Relaxed structures: I4/mmm Ba2PbO4(110) on Fd-3m Si(110)

3 cells of Ba2PbO4(110) on 6 of Si(110), with [3-31] along [1-1-4]; the film is strained by +2.9% and +0.4% in the plane and −1.2% along its normal. The learned potential PET-MAD placed the film on the substrate, for up to three pairs of terminations. DFT then relaxed up to 6 Å on each side of the interface, with the rest of the substrate held and the rest of the film rigid, and the same atoms of each slab alone.

The interface (36 Ba, 12 H, 72 O, 18 Pb and 144 Si atoms), relaxed in r2SCAN+rVV10:
282
Lattice="3.8403 10.862 0 -11.5209 0 0 0 0 56" pbc="T T F"
H -7.673 2.223 7.348
H -3.832 2.223 7.348
H 0.008 2.223 7.348
H -9.589 4.58 7.348
H -5.749 4.58 7.348
H -1.909 4.58 7.348
H -7.673 7.654 7.348
H -3.832 7.654 7.348
H 0.008 7.654 7.348
H -5.749 10.011 7.348
H -1.909 10.011 7.348
H 1.932 10.011 7.348
Si -9.593 0.02 8.564
Si -5.753 0.02 8.564
Si -1.913 0.02 8.564
Si -7.672 1.355 8.565
Si -3.832 1.355 8.565
Si 0.008 1.355 8.565
Si -5.753 5.451 8.564
Si -1.913 5.451 8.564
Si 1.927 5.451 8.564
Si -7.672 6.786 8.565
Si -3.832 6.786 8.565
Si 0.008 6.786 8.565
Si -7.675 2.723 10.464
Si -3.835 2.723 10.464
Si 0.006 2.723 10.464
Si -9.594 4.077 10.463
Si -5.754 4.077 10.463
Si -1.914 4.077 10.463
Si -7.675 8.154 10.464
Si -3.835 8.154 10.464
Si 0.006 8.154 10.464
Si -5.754 9.508 10.463
Si -1.914 9.508 10.463
Si 1.927 9.508 10.463
Si -9.599 0.004 12.378
Si -5.758 0.004 12.378
Si -1.918 0.004 12.378
Si -7.677 1.359 12.377
Si -3.836 1.359 12.377
Si 0.004 1.359 12.377
Si -5.758 5.435 12.378
Si -1.918 5.435 12.378
Si 1.922 5.435 12.378
Si -7.677 6.79 12.377
Si -3.836 6.79 12.377
Si 0.004 6.79 12.377
Si -7.681 2.716 14.291
Si -3.84 2.716 14.291
Si 0 2.716 14.291
Si -9.601 4.073 14.291
Si -5.76 4.073 14.291
Si -1.92 4.073 14.291
Si -7.681 8.146 14.291
Si -3.84 8.146 14.291
Si 0 8.146 14.291
Si -5.76 9.504 14.291
Si -1.92 9.504 14.291
Si 1.92 9.504 14.291
Si -9.601 0 16.212
Si -5.76 0 16.212
Si -1.92 0 16.212
Si -7.681 1.358 16.212
Si -3.84 1.358 16.212
Si 0 1.358 16.212
Si -5.76 5.431 16.212
Si -1.92 5.431 16.212
Si 1.92 5.431 16.212
Si -7.681 6.789 16.212
Si -3.84 6.789 16.212
Si 0 6.789 16.212
Si -7.681 2.716 18.132
Si -3.84 2.716 18.132
Si 0 2.716 18.132
Si -9.601 4.073 18.132
Si -5.76 4.073 18.132
Si -1.92 4.073 18.132
Si -7.681 8.146 18.132
Si -3.84 8.146 18.132
Si 0 8.146 18.132
Si -5.76 9.504 18.132
Si -1.92 9.504 18.132
Si 1.92 9.504 18.132
Si -9.601 0 20.052
Si -5.76 0 20.052
Si -1.92 0 20.052
Si -7.681 1.358 20.052
Si -3.84 1.358 20.052
Si 0 1.358 20.052
Si -5.76 5.431 20.052
Si -1.92 5.431 20.052
Si 1.92 5.431 20.052
Si -7.681 6.789 20.052
Si -3.84 6.789 20.052
Si 0 6.789 20.052
Si -7.681 2.716 21.972
Si -3.84 2.716 21.972
Si 0 2.716 21.972
Si -9.601 4.073 21.972
Si -5.76 4.073 21.972
Si -1.92 4.073 21.972
Si -7.681 8.146 21.972
Si -3.84 8.146 21.972
Si 0 8.146 21.972
Si -5.76 9.504 21.972
Si -1.92 9.504 21.972
Si 1.92 9.504 21.972
Si -9.601 0 23.892
Si -5.76 0 23.892
Si -1.92 0 23.892
Si -7.681 1.358 23.892
Si -3.84 1.358 23.892
Si 0 1.358 23.892
Si -5.76 5.431 23.892
Si -1.92 5.431 23.892
Si 1.92 5.431 23.892
Si -7.681 6.789 23.892
Si -3.84 6.789 23.892
Si 0 6.789 23.892
Si -0.021 8.228 25.732
Si -7.674 2.696 25.849
Si -3.84 2.68 25.839
Si -9.607 4.045 25.815
Si -1.9 4.013 25.805
Si -5.753 4.058 25.829
Si -7.652 8.177 25.786
Si -3.856 8.188 25.772
Si -1.943 9.546 25.824
Si 1.936 9.511 25.81
Si 0.014 2.633 25.87
Si -5.756 9.549 25.855
Si -1.945 5.531 27.634
Si 1.926 5.677 27.573
Si -3.852 6.825 27.65
Si -0.046 6.887 27.63
Si -5.758 5.468 27.725
Si -7.608 6.891 27.727
Si -5.754 0.01 27.773
Si 0.053 1.234 27.808
Si -7.69 1.336 27.788
Si -3.816 1.341 27.782
Si 1.908 10.786 27.781
Si -5.695 10.749 27.912
Si -9.802 3.893 28.915
Si -2.042 3.738 29.031
Si 0.019 8.419 29.355
Si -7.825 2.877 29.588
Si -5.781 4.031 29.574
Si -0.081 2.699 29.67
Si -3.682 7.931 29.689
Si 2.114 9.385 29.725
Si -3.897 2.622 29.773
Si -7.546 7.991 29.761
Si -1.957 9.571 29.757
Si -5.593 9.325 29.882
O -3.521 6.895 30.944
O -8.149 2.527 31.137
O 1.995 10.171 31.128
O -1.935 10.37 31.156
O -5.413 9.919 31.39
Pb -0.079 0.661 32.3
Pb -6.363 4.128 32.406
Pb -1.226 7.619 32.363
Ba -3.618 0.485 32.613
Ba -7.568 0.679 32.702
Ba -2.59 4.397 32.663
Ba -5.302 7.471 32.727
Ba 2.236 7.804 32.735
Ba -9.957 3.916 32.762
O -5.25 2.325 32.902
O -0.1 5.821 32.923
O -7.676 5.896 32.914
O -1.501 2.22 33.015
O -4.961 5.091 33.886
O -2.745 7.242 33.931
O -0.073 8.832 33.928
O -10.055 1.368 33.982
O -7.617 3.286 34.033
O 2.89 10.164 33.984
Ba -1.04 2.123 35.541
Pb -8.871 2.313 35.522
Ba -5.224 2.639 35.52
O -2.479 4.345 35.472
Pb -3.808 6.04 35.496
Pb 1.361 9.589 35.474
O -7.591 0.537 35.608
O -3.667 0.526 35.558
O 1.363 4.081 35.559
Ba -7.485 5.676 35.576
Ba -0.119 6.195 35.584
O -5.181 7.715 35.557
O 2.398 7.689 35.558
Ba -6.514 9.925 35.646
Ba -2.226 9.35 35.662
O -10.178 1.449 37.032
O -7.62 3.256 37.034
O -5.058 5.07 37.032
O -2.499 6.877 37.034
O 0.062 8.69 37.032
O 2.621 10.498 37.034
Ba -3.593 0.328 38.538
Pb 0.063 0.543 38.537
Ba -7.802 0.758 38.54
O -1.209 2.284 38.535
O -5.069 2.421 38.538
Ba -9.994 3.949 38.538
Pb -6.337 4.164 38.537
Ba -2.682 4.379 38.54
O -7.609 5.905 38.535
O 0.051 6.042 38.538
Ba -4.873 7.569 38.538
Pb -1.217 7.785 38.537
Ba 2.439 7.999 38.54
O -2.489 9.526 38.535
O -6.349 9.662 38.538
O -10.18 1.446 40.044
O -7.618 3.259 40.042
O -5.06 5.067 40.044
O -2.498 6.88 40.042
O 0.061 8.687 40.044
O 2.622 10.501 40.042
O -3.769 0.474 41.545
O -7.629 0.611 41.548
Ba -1.033 2.139 41.548
Pb -8.898 2.354 41.547
Ba -5.242 2.568 41.55
O 1.351 4.095 41.545
O -2.509 4.231 41.548
Ba -7.434 5.759 41.548
Pb -3.777 5.974 41.547
Ba -0.121 6.189 41.55
O -5.049 7.715 41.545
O 2.612 7.852 41.548
Ba -2.313 9.38 41.548
Pb 1.343 9.595 41.547
Ba -6.522 9.81 41.55
O -10.178 1.449 43.052
O -7.62 3.256 43.054
O -5.058 5.07 43.052
O -2.499 6.877 43.054
O 0.062 8.69 43.052
O 2.621 10.498 43.054
Ba -3.539 0.327 44.553
Pb 0.078 0.551 44.6
Ba -7.743 0.84 44.554
O -1.222 2.29 44.624
O -5.118 2.368 44.621
Ba -9.939 3.948 44.553
Pb -6.323 4.172 44.6
Ba -2.623 4.46 44.554
O -7.623 5.91 44.624
O 0.002 5.989 44.621
Ba -4.819 7.569 44.553
Pb -1.202 7.792 44.6
Ba 2.497 8.081 44.554
O -2.502 9.531 44.624
O -6.398 9.61 44.621
O -10 1.579 45.854
O -4.88 5.199 45.854
O 0.24 8.82 45.854
O -7.513 3.324 46.245
O -2.393 6.945 46.245
O 2.727 10.565 46.245
Ba -1.17 2.101 47.514
Ba -5.277 2.477 47.521
Ba -7.571 5.721 47.514
Ba -0.156 6.097 47.521
Ba -2.45 9.342 47.514
Ba -6.557 9.718 47.521
O -3.518 0.549 47.617
O -7.524 0.779 47.618
O -9.918 4.17 47.617
O -2.404 4.399 47.618
O -4.798 7.791 47.617
O 2.717 8.02 47.618
Pb -9.077 2.224 47.672
Pb -3.956 5.845 47.672
Pb 1.164 9.465 47.672
O -10.597 1.153 48.664
O -5.477 4.773 48.664
O -0.356 8.394 48.664

The strained slab of I4/mmm Ba2PbO4(110) alone (36 Ba, 72 O and 18 Pb atoms), relaxed in r2SCAN+rVV10:
126
Lattice="3.8403 10.862 0 -11.5209 0 0 0 0 30.72" pbc="T T F"
O -8.019 2.992 6.751
O -2.899 6.612 6.751
O 2.222 10.233 6.751
Pb -0.116 0.434 7.756
O -0.95 2.383 7.829
O -4.959 2.618 7.83
Pb -6.517 4.055 7.756
O -7.349 6.004 7.827
O 0.162 6.239 7.83
Pb -1.396 7.676 7.756
O -2.229 9.624 7.828
O -6.238 9.86 7.829
Ba -3.723 0.308 7.903
Ba -7.838 0.696 7.902
Ba -10.124 3.928 7.903
Ba -2.718 4.316 7.903
Ba -5.003 7.549 7.903
Ba 2.403 7.937 7.902
O -10.078 1.537 9.185
O -4.957 5.158 9.185
O 0.163 8.779 9.185
O -7.444 3.403 9.559
O -2.324 7.023 9.559
O 2.798 10.642 9.559
O -3.778 0.499 10.8
O -7.679 0.581 10.8
Pb -8.878 2.386 10.814
O 1.341 4.119 10.8
O -2.559 4.201 10.8
Pb -3.757 6.007 10.814
O -5.059 7.74 10.8
O 2.561 7.822 10.8
Pb 1.363 9.627 10.814
Ba -0.957 2.161 10.856
Ba -5.172 2.688 10.854
Ba -7.356 5.782 10.856
Ba -0.052 6.308 10.854
Ba -2.236 9.402 10.856
Ba -6.452 9.929 10.855
O -10.171 1.474 12.349
O -5.051 5.094 12.349
O 0.07 8.715 12.349
O -7.612 3.281 12.351
O -2.492 6.901 12.351
O 2.628 10.522 12.351
Ba -3.586 0.353 13.855
Pb 0.071 0.568 13.854
Ba -7.795 0.783 13.856
O -1.201 2.309 13.851
O -5.061 2.445 13.854
Ba -9.986 3.973 13.855
Pb -6.33 4.189 13.854
Ba -2.674 4.403 13.856
O -7.602 5.929 13.851
O 0.059 6.066 13.854
Ba -4.866 7.594 13.855
Pb -1.209 7.809 13.854
Ba 2.446 8.024 13.856
O -2.481 9.55 13.851
O -6.342 9.687 13.854
O -10.173 1.47 15.361
O -7.611 3.284 15.359
O -5.052 5.091 15.361
O -2.49 6.905 15.359
O 0.068 8.712 15.361
O 2.63 10.525 15.359
O -3.762 0.498 16.861
O -7.622 0.635 16.864
Ba -1.026 2.163 16.865
Pb -8.89 2.378 16.864
Ba -5.234 2.593 16.866
O 1.359 4.119 16.861
O -2.501 4.256 16.864
Ba -7.426 5.784 16.865
Pb -3.77 5.999 16.864
Ba -0.114 6.214 16.866
O -5.042 7.74 16.861
O 2.619 7.876 16.864
Ba -2.306 9.404 16.865
Pb 1.351 9.62 16.864
Ba -6.514 9.834 16.866
O -10.171 1.474 18.369
O -7.612 3.281 18.371
O -5.051 5.094 18.369
O -2.492 6.901 18.371
O 0.07 8.715 18.369
O 2.628 10.522 18.371
Ba -3.531 0.352 19.87
Pb 0.085 0.575 19.917
Ba -7.736 0.864 19.871
O -1.215 2.314 19.94
O -5.111 2.393 19.938
Ba -9.932 3.972 19.87
Pb -6.315 4.196 19.917
Ba -2.615 4.485 19.871
O -7.615 5.935 19.94
O 0.01 6.013 19.938
Ba -4.811 7.593 19.87
Pb -1.195 7.817 19.917
Ba 2.505 8.105 19.871
O -6.391 9.634 19.938
O -2.495 9.556 19.94
O -9.993 1.603 21.17
O -4.872 5.224 21.17
O 0.248 8.844 21.17
O -7.506 3.349 21.562
O -2.385 6.969 21.562
O 2.735 10.59 21.562
Ba -1.163 2.125 22.831
Ba -5.269 2.501 22.838
Ba -7.563 5.746 22.831
Ba -0.149 6.121 22.838
Ba -2.443 9.367 22.831
Ba -6.549 9.742 22.838
O -3.51 0.574 22.933
O -7.517 0.803 22.935
O -9.911 4.194 22.933
O -2.396 4.424 22.935
O -4.79 7.815 22.933
O 2.724 8.044 22.935
Pb -9.069 2.248 22.989
Pb -3.949 5.869 22.989
Pb 1.172 9.49 22.989
O -10.59 1.177 23.981
O -5.469 4.798 23.981
O -0.349 8.418 23.981
